Relaxed structures: amorphous Zn36In35Ga23Zr6 oxide

A learned potential made each cell by melting and quenching, and DFT then relaxed it at 0 K.

A cell of the glass, with its volume free (Ga9In15O57Zn15Zr3), relaxed in r2SCAN+rVV10:
99
Lattice="10.7823 0 0 0 10.7823 0 0 0 10.7823" pbc="T T T"
O 9.108 2.029 0.199
O 3.454 5.14 0.407
O 6.529 1.17 0.458
In 5.26 10.171 0.559
In 7.936 8.033 0.842
O 8.899 9.925 0.896
Zn 1.767 10.748 0.902
O 0.384 4.13 1.032
O 8.496 4.864 0.959
Ga 4.542 6.569 0.969
O 0.542 9.173 1.451
Ga 7.779 1.99 1.577
O 3.563 10.446 1.724
Zn 2.195 4.595 1.817
O 6.307 8.857 1.847
Ga 10.002 5.392 1.975
Zn 6.995 4.925 2.101
O 9.269 7.191 2.273
O 3.511 7.31 2.341
Ga 9.96 10.459 2.291
O 0.665 0.797 2.497
O 5.659 6.125 2.543
O 6.855 3.137 2.699
O 0.949 6.029 2.662
In 1.647 7.988 2.652
O 8.814 1.241 2.908
O 3.461 4.665 3.4
Zn 6.482 7.745 3.408
In 10.399 2.444 3.485
O 1.462 3.3 3.613
In 4.309 10.17 3.624
O 9.756 4.523 3.687
Ga 4.149 6.331 3.918
O 6.105 0.409 3.971
Ga 9.327 7.879 4.027
O 9.736 9.667 3.972
Zn 1.43 0.26 4.234
O 2.028 9.196 4.321
O 4.902 8.323 4.394
In 3.503 2.943 4.54
In 6.899 2.305 4.611
Zr 1.101 5.069 4.596
O 7.791 7.036 4.613
O 3.232 0.861 4.742
O 2.467 6.614 4.997
O 10.607 6.97 5.056
O 0.133 1.326 5.291
Zn 6.898 10.407 5.515
In 8.875 5.479 5.581
O 5.195 2.863 5.733
O 4.939 5.99 5.681
Ga 9.642 10.67 5.686
O 8.254 1.244 5.886
O 7.614 3.907 6.027
O 2.407 3.973 6.032
Zr 1.393 8.137 6.112
O 10.644 4.325 6.191
O 8.317 9.358 6.188
In 5.028 7.989 6.424
Zn 3.501 0.054 6.586
O 0.222 9.674 6.596
O 5.329 10.144 6.648
Zn 2.945 5.674 6.895
In 1.042 2.628 6.966
In 5.72 4.489 6.991
O 3.138 8.748 7.136
O 8.986 6.277 7.547
O 1.35 6.681 7.53
O 2.213 0.992 7.604
In 8.495 2.675 7.604
O 6.471 7.463 7.809
In 8.572 8.261 7.924
Zn 0.039 5.389 7.992
O 10.344 1.752 8.255
O 4.246 5.385 8.267
Zn 0.516 10.7 8.325
Zn 5.858 10.659 8.39
O 7.175 1.271 8.563
O 6.923 3.987 8.72
O 1.573 3.904 8.925
O 9.547 9.821 8.921
O 9.67 4.129 8.983
Zn 3.048 8.941 9.156
Zn 3.012 1.316 9.39
O 4.236 2.768 9.537
Ga 3.319 4.352 9.513
Ga 5.827 7.694 9.478
O 4.255 10.58 9.497
Zn 6.073 2.496 9.739
In 8.185 5.423 9.678
O 1.4 9.611 9.728
O 6.731 9.361 9.809
In 8.325 0.277 10.021
O 9.138 7.364 10.023
Zr 0.085 2.914 10.242
O 4.24 7.914 10.364
Zn 10.567 8.759 10.4
O 1.481 1.523 10.554
O 6.483 6.491 10.717

A cell of the glass, with its volume free (Ga10In14O55Zn15Zr2), relaxed in r2SCAN+rVV10:
96
Lattice="10.6614 0 0 0 10.6614 0 0 0 10.6614" pbc="T T T"
Zn 3.145 6.604 0.13
O 4.948 5.65 0.173
O 6.383 7.949 0.211
O 8.292 2.851 0.251
O 9.46 8.268 0.264
O 7.571 0.233 0.605
Ga 4.961 9.204 0.596
O 10.58 1.755 0.841
Zn 1.704 1.229 0.881
Ga 8.514 4.594 0.851
O 2.291 4.907 0.854
Zn 7.865 9.024 0.976
In 4.113 3.931 1.213
O 10.274 5.043 1.164
Zn 2.285 9.19 1.295
Ga 6.22 1.339 1.406
Zn 10.534 7.052 1.432
Zn 8.971 1.263 1.751
O 1.741 7.428 1.767
In 5.954 6.607 1.897
O 5.065 10.569 1.909
O 2.563 2.595 2.035
O 7.365 5.128 2.17
O 4.44 8.064 2.259
O 5.118 2.535 2.4
In 0.998 3.937 2.42
O 1.925 10.622 2.475
Zn 3.598 1.202 2.928
O 7.454 1.673 2.934
O 7.11 8.48 2.858
O 4.636 5.291 2.956
O 9.672 7.147 3.168
O 9.415 10.37 3.154
In 3.043 6.718 3.351
In 6.436 3.652 3.532
Ga 8.808 8.694 3.583
O 0.022 2.548 3.683
In 5.275 9.362 3.758
In 0.536 0.571 3.94
O 1.6 5.299 3.897
O 8.256 4.021 4.412
Zn 7.984 0.592 4.461
O 3.988 0.289 4.617
In 8.727 6.003 4.601
O 3.781 8.238 4.886
O 5.715 3.095 5.398
O 8.949 8.422 5.422
O 6.572 10.138 5.366
O 1.179 10.048 5.499
In 9.704 3.121 5.57
O 6.892 6.382 5.551
O 9.427 1.035 5.706
Ga 1.509 5.143 5.751
Zn 0.143 8.42 5.901
Ga 2.97 9.813 5.948
O 10.09 5.207 6.021
In 5.335 1.209 6.062
O 3.362 5.276 6.242
O 1.142 3.304 6.296
O 1.247 6.94 6.258
Zn 6.49 4.606 6.375
Zn 4.006 7.055 6.469
In 7.208 8.259 6.657
O 3.784 0.349 7.267
O 8.142 3.717 7.322
O 2.859 8.552 7.413
In 9.823 0.129 7.537
O 5.44 7.702 7.75
O 6.032 1.651 8.016
Ga 1.357 2.768 8.012
In 9.361 5.259 8.044
O 0.095 8.884 7.971
Zn 3.756 4.732 8.062
O 8.152 6.999 8.144
Ga 1.489 7.393 8.057
O 5.713 4.606 8.231
O 8.209 9.536 8.19
O 0.547 1.239 8.623
Zn 4.199 9.023 8.643
O 3.042 3.011 8.687
O 8.56 1.5 8.788
O 2.563 6.091 8.94
Zr 4.164 1.322 9.147
Zr 7.093 3.086 9.052
O 0.051 3.773 9.063
O 0.016 6.58 9.085
Ga 9.4 8.115 9.071
Zn 7.185 0.085 9.274
In 6.291 6.421 9.278
O 5.35 10.22 9.662
Ga 9.93 2.185 9.85
O 7.871 5.07 9.83
Zn 0.995 5.155 10.118
O 2.965 0.512 10.411
O 5.497 2.394 10.482
O 3.409 8.505 10.457

A cell of the glass, with its volume free (Ga9In15O57Zn15Zr3), relaxed in r2SCAN+rVV10:
99
Lattice="10.7226 0 0 0 10.7226 0 0 0 10.7226" pbc="T T T"
In 1.302 1.337 0.182
O 4.593 5.521 0.231
O 2.253 7.977 0.213
O 3.274 2.338 0.321
Zn 0.33 8.568 0.324
Zn 3.568 9.463 0.338
Ga 6.379 7.972 0.641
In 8.881 5.879 0.725
O 7.6 9.398 0.894
O 8.687 1.404 1.133
O 5.937 3.078 1.216
O 1.723 4.831 1.202
O 0.44 10.319 1.3
In 4.788 1.236 1.645
O 9.341 4.036 1.59
In 3.776 4.117 1.583
O 10.494 7.092 1.687
Zn 1.795 6.812 1.873
O 0.803 2.147 2.003
O 3.449 10.351 2.102
O 5.831 8.234 2.411
In 7.632 2.699 2.528
O 7.986 6.627 2.528
Ga 10.161 0.787 2.557
Zr 0.278 3.951 2.826
Ga 7.334 9.612 2.786
Zn 1.656 9.753 2.774
O 6.29 0.557 3.035
O 3.833 2.513 3.137
O 4.373 5.297 3.257
O 2.464 8.081 3.28
O 8.991 10.284 3.269
Ga 9.668 6.765 3.367
Zn 4.255 8.969 3.437
O 1.413 5.574 3.519
In 6.22 6.319 3.617
Zn 2.259 1.654 3.713
O 9.443 2.261 3.691
O 6.792 4.079 3.838
O 0.862 0.333 4.029
O 9.748 5.063 4.28
Zn 4.876 3.626 4.421
O 1.13 3.107 4.555
In 3.057 6.5 4.61
O 9.868 8.031 4.585
O 7.076 9.248 4.702
Ga 5.934 0.066 4.899
O 4.857 7.444 4.903
O 4.206 10.215 5.043
Zn 8.73 10.685 5.145
Zn 10.602 1.771 5.243
Zn 8.073 4.45 5.232
In 0.909 4.98 5.535
Zn 0.625 8.816 5.504
O 7.242 6.304 5.587
O 7.219 1.03 5.736
O 3.092 4.825 5.883
O 1.39 7.014 6.016
In 8.393 8.069 6.069
O 5.22 3.055 6.208
O 9.674 9.78 6.569
O 1.736 9.771 6.734
In 5.61 6.993 6.829
Ga 3.548 9.668 6.754
O 8.177 3.61 6.939
O 0.201 1.644 7.078
Ga 4.083 4.072 7.247
In 6.778 2.123 7.397
O 0.242 4.51 7.403
O 9.468 6.896 7.554
O 3.998 8.081 7.624
O 4.632 0.137 7.716
O 6.992 8.354 7.749
Zn 0.752 6.707 7.817
Ga 1.021 2.952 8.014
O 2.852 2.919 8.087
In 0.289 10.523 8.08
In 9.065 4.934 8.209
O 5.053 5.44 8.181
Zn 5.88 9.724 8.768
O 7.344 0.453 8.86
O 5.449 2.75 8.894
O 2.095 5.849 8.914
Zn 8.467 7.835 8.988
Zr 3.918 1.404 9.177
O 2.113 0.281 9.309
In 3.769 6.877 9.469
O 9.798 9.123 9.615
O 10.163 1.033 9.713
O 0.59 3.236 9.839
O 8.091 4.102 9.872
O 10.247 5.876 9.87
In 6.04 4.336 10.083
Ga 1.122 4.992 10.199
O 5.061 8.393 10.158
O 7.385 6.793 10.334
Zr 8.548 10.717 10.323
O 4.899 0.214 10.519
Zn 9.421 2.845 10.602

A cell of the glass, with its volume free (Ga11In15O59Zn16Zr2), relaxed in r2SCAN+rVV10:
103
Lattice="10.9002 0 0 0 10.9002 0 0 0 10.9002" pbc="T T T"
O 9.507 1.232 0.214
O 9.131 8.492 0.233
O 3.686 2.003 0.305
In 1.965 3.322 0.267
O 8.748 5.566 0.298
Ga 4.106 6.021 0.355
O 6.881 9.917 0.441
In 7.539 1.068 0.86
Ga 2.205 8.184 0.856
Zn 10.52 5.727 1.164
O 1.366 1.14 1.356
In 7.038 5.409 1.424
O 5.033 4.684 1.536
O 2.975 9.814 1.644
In 5.145 9.963 1.597
O 0.796 7.331 1.684
Ga 10.465 0.901 1.832
O 3.52 7 1.907
Ga 8.726 8.693 2.032
O 5.862 1.026 2.077
O 7.204 7.408 2.058
In 4.559 2.625 2.317
O 2.549 3.883 2.336
O 10.289 10.002 2.344
O 8.823 1.41 2.721
O 10.296 4.553 2.728
Ga 0.293 8.507 3.041
O 7.292 4.144 3.122
In 2.028 0.229 3.252
O 7.746 9.609 3.34
In 3.773 5.387 3.376
O 9.625 7.656 3.37
Zn 3.37 8.318 3.534
O 0.426 1.527 3.638
Zn 8.868 3.182 3.572
O 5.047 9.243 3.587
O 3.733 1.219 3.708
In 0.957 3.552 3.66
Zn 9.57 5.844 3.989
O 1.69 9.194 4.001
Ga 8.529 0.15 4.143
In 6.876 7.817 4.139
O 4.721 3.679 4.269
O 5.424 6.221 4.44
Zn 5.327 0.102 4.505
Ga 6.484 4.6 4.804
O 2.989 6.827 4.849
O 7.061 0.911 4.861
O 7.914 6.033 5.041
O 10.035 3.382 5.152
O 1.932 3.823 5.491
O 9.703 0.089 5.585
O 10.818 6.109 5.561
Zn 0.113 1.481 5.66
In 3.654 2.393 5.65
O 2.016 0.954 5.993
Ga 4.534 7.147 6.014
O 6.045 8.234 6.068
O 4.833 0.799 6.313
O 6.708 3.564 6.317
In 1.516 7.245 6.321
Zn 9.068 6.577 6.532
O 8.801 8.467 6.495
Zr 0.147 4.276 6.682
O 0.85 9.104 6.683
Zn 2.551 10.148 6.69
In 6.813 1.351 6.846
Ga 10.079 9.723 6.876
O 3.38 8.333 7.078
O 4.638 5.829 7.3
Ga 7.214 8.756 7.38
O 0.263 2.444 7.524
O 1.555 5.574 7.694
O 9.378 5.09 7.802
O 3.675 2.85 7.902
Zn 7.878 3.825 7.862
Zn 2.081 1.661 7.986
O 8.437 2.007 7.975
Zn 3.226 4.71 7.994
O 6.871 10.394 7.992
O 2.608 10.707 8.636
O 7.479 7.472 8.745
O 10.026 10.292 8.662
In 5.99 6.038 8.773
Zn 3.422 8.818 8.971
In 10.059 1.464 9.11
O 10.678 7.382 9.07
O 6.599 4.209 9.329
Zn 9.22 6.174 9.475
Zn 1.292 6.259 9.543
Zn 5.942 10.625 9.601
In 4.953 2.938 9.687
O 1.258 1.78 9.824
Ga 10.451 8.99 9.94
O 6.381 1.54 10.075
O 3.579 4.628 10.062
O 2.884 7.302 10.214
O 4.321 9.93 10.388
Zr 2.463 0.2 10.649
O 0.711 4.858 10.717
O 5.735 6.748 10.712
Zn 7.232 8.083 10.73
O 1.162 9.477 10.714

A cell of the glass, with its volume free (Ga9In15O57Zn15Zr3), relaxed in r2SCAN+rVV10:
99
Lattice="10.8142 0 0 0 10.8142 0 0 0 10.8142" pbc="T T T"
Ga 2.826 0.898 0.062
O 9.603 9.513 0.242
Zr 10.108 3.852 0.338
In 8.958 0.883 0.429
O 7.049 0.031 0.502
In 2.793 4.249 0.55
O 8.162 2.935 0.623
O 6.924 7.688 0.63
Ga 0.65 9.415 0.649
O 10.694 2.007 0.731
In 8.968 7.536 1.024
O 3.735 6.149 1.074
In 6.195 3.267 1.234
Zn 3.122 7.986 1.307
O 9.357 5.416 1.427
O 4.799 8.946 1.458
O 0.116 7.691 1.766
O 2.715 1.085 1.933
O 6.257 5.262 1.907
O 1.161 4.145 2.012
O 4.03 3.769 2.225
Ga 6.8 0.335 2.292
O 0.539 10.332 2.287
Zn 0.683 1.502 2.376
Zn 0.304 5.881 2.397
O 5.673 1.719 2.49
Ga 6.258 8.085 2.453
O 8.535 0.965 2.721
Zn 7.967 5.425 2.812
Ga 4.507 5.51 2.774
O 8.067 7.375 3.059
O 2.432 8.525 3.081
Zn 3.942 2.092 3.208
Zn 2.397 10.457 3.235
O 6.674 9.685 3.342
Zn 0.335 8.718 3.422
O 5.208 7.08 3.584
O 10.749 2.348 4.005
O 7.974 3.955 4.038
In 1.673 3.982 4.073
O 3.229 5.56 4.231
Zr 8.696 2.083 4.341
O 0.207 5.569 4.301
O 2.734 2.291 4.665
In 3.653 7.946 4.687
Zn 8.46 7.665 5.006
O 10.12 8.847 5.009
O 6.801 1.166 5.117
Ga 6.241 10.204 5.066
O 1.602 10.61 5.108
O 4.442 9.896 5.207
Zn 0.87 1.57 5.572
Ga 7.253 4.701 5.61
O 5.552 4.022 5.653
O 1.747 7.719 5.659
O 7.159 6.486 5.891
O 9.345 1.228 6.092
O 7.384 9.152 6.07
Zn 9.058 10.162 6.11
Zn 5.615 2.194 6.24
In 3.907 5.188 6.186
Zr 0.638 6.137 6.196
Ga 0.895 9.265 6.238
Zn 3.234 0.149 6.32
O 1.781 4.422 6.377
O 4.313 7.266 6.676
O 8.461 3.969 6.783
O 9.699 6.667 6.864
O 4.052 1.602 7.267
O 0.925 1.815 7.49
In 6.269 7.597 7.48
O 10.406 9.653 7.547
O 2.254 9.764 7.576
In 8.789 2.249 7.944
In 2.499 3.026 7.997
O 6.597 2.311 8.149
O 3.959 4.5 8.105
O 1.471 6.708 8.136
In 8.79 5.533 8.297
In 3.022 8.053 8.401
Zn 0.635 0.28 8.6
Zn 5.785 4.051 8.598
O 6.767 5.829 8.764
O 7.045 9.061 8.781
Zn 5.192 1.285 8.88
In 9.05 9.23 9.046
O 9.29 0.646 9.149
O 9.586 3.836 9.2
O 4.78 7.747 9.407
O 9.663 7.104 9.716
Ga 0.716 6.715 9.811
O 4.354 0.168 10.07
O 2.685 2.581 10.093
O 1.366 10.734 10.333
O 0.961 5.031 10.443
O 5.172 4.095 10.453
O 1.792 8.097 10.542
In 5.751 9.406 10.472
In 5.6 6.168 10.677

A cell of the glass, with its volume free (Ga10In14O55Zn15Zr2), relaxed in r2SCAN+rVV10:
96
Lattice="10.6158 0 0 0 10.6158 0 0 0 10.6158" pbc="T T T"
In 10.312 0.735 0.118
O 4.221 0.254 0.277
O 5.734 2.754 0.509
In 2.165 3.898 0.451
Zn 8.319 8.883 0.621
O 8.444 4.086 0.842
Ga 0.317 7.28 0.979
O 8.416 0.937 1.108
O 6.316 6.116 1.104
In 2.299 9.759 1.088
Zn 5.169 4.568 1.319
O 6.573 9.186 1.307
O 0.636 2.686 1.377
Ga 4.486 1.673 1.503
O 3.73 8.032 1.633
Zn 10.232 4.331 1.745
O 1.17 5.622 1.654
O 0.419 0.016 1.903
O 9.286 7.812 1.95
O 3.525 3.23 1.967
Zn 7.206 0.213 2.345
O 1.218 8.269 2.405
In 5.64 7.555 2.452
O 2.958 0.577 2.557
Zn 7.732 3.632 2.598
O 5.566 1.036 2.901
In 2.465 6.75 3.063
In 1.133 1.623 3.158
O 6.025 3.93 3.278
O 4.258 5.773 3.298
O 9.302 4.912 3.44
In 10.134 9.37 3.357
Zn 8.926 6.773 3.643
Ga 4.314 10.49 3.633
O 8.714 2.386 3.702
Zn 4.043 3.767 3.737
O 7.044 7.121 4.037
O 4.964 8.857 4.004
O 8.001 10.094 4.022
O 0.967 3.23 4.539
O 0.316 0.285 4.581
In 6.111 5.383 4.747
O 9.838 7.956 4.85
Ga 8.092 1.13 4.86
Zn 6.721 8.845 5.033
Zr 9.623 3.722 5.087
O 2.098 6.885 5.103
O 3.716 0.448 5.248
O 4 3.303 5.594
O 6.565 1.225 5.938
O 7.661 4.475 5.901
Zn 0.766 8.039 5.919
Ga 4.781 1.72 6.109
O 9.236 1.875 6.211
Zn 2.037 3.457 6.233
O 5.041 6.262 6.233
Ga 0.251 0.424 6.413
Ga 3.215 6.383 6.452
In 3.861 9.624 6.735
O 10.476 4.352 6.828
O 5.987 9.068 6.806
O 1.548 9.674 6.856
O 9.268 10.124 7.12
O 1.267 1.833 7.22
O 2.507 5.009 7.475
O 4.226 0.917 7.745
In 7.752 0.868 7.729
Ga 7.188 4.351 7.678
O 3.346 7.83 7.652
O 0.272 7.442 7.779
In 5.726 7.358 7.996
Zn 10.472 2.785 8.167
O 6.779 2.696 8.4
In 9.203 8.518 8.381
Zr 0.049 5.517 8.5
O 8.652 4.971 8.622
O 5.867 5.3 8.63
Zn 2.473 1.352 8.706
Zn 4.007 4.569 8.738
Zn 1.602 8.864 8.665
O 9.28 1.716 9.168
O 7.516 7.693 9.176
Zn 5.104 1.824 9.317
O 6.632 0.31 9.436
O 3.389 2.867 9.536
O 0.763 4.008 9.521
O 4.829 8.241 9.706
O 1.587 0.057 9.828
O 9.791 9.342 10.172
O 9.934 6.457 10.252
In 7.685 2.38 10.433
In 7.848 5.897 10.372
O 1.813 7.907 10.359
Ga 5.617 9.74 10.402
O 3.66 5.405 10.564
Ga 3.556 7.223 10.577
